Relaxed surfaces of Sr4Mo3O10 (I4/mmm)

Miller indices refer to the conventional cell with roughly a = 4.1 Å, c = 29.1 Å. A slab's termination, or an adsorbate's site, needn't be the most stable one. Unless it was free, the lattice is the bulk crystal's, which may come from another functional.

A (001) slab (6 Mo, 20 O and 8 Sr atoms), relaxed in r2SCAN with the first 14 atoms held:
34
Lattice="5.6277 0 0 0 5.6265 0 0 0 27.4625" pbc="T T F"
O 0 0 11.78
Sr 2.814 0 11.754
Sr 0 2.813 11.754
O 2.814 2.813 11.78
Mo 0 0 13.731
O 1.407 1.407 13.731
O 4.221 1.407 13.731
Mo 2.814 2.813 13.731
O 1.407 4.22 13.731
O 4.221 4.22 13.731
O 0 0 15.682
Sr 2.814 0 15.708
Sr 0 2.813 15.708
O 2.814 2.813 15.682
O 0 0 7.739
O 2.814 2.813 7.739
Sr 2.814 0 7.992
Sr 0 2.813 7.992
Mo 0 0 9.742
Mo 2.814 2.813 9.742
O 1.407 1.407 9.767
O 4.221 1.407 9.767
O 1.407 4.22 9.767
O 4.221 4.22 9.767
Mo 0 0 17.721
O 1.407 1.407 17.695
O 4.221 1.407 17.695
Mo 2.814 2.813 17.721
O 1.407 4.22 17.695
O 4.221 4.22 17.695
Sr 2.814 0 19.471
Sr 0 2.813 19.471
O 0 0 19.724
O 2.814 2.813 19.724
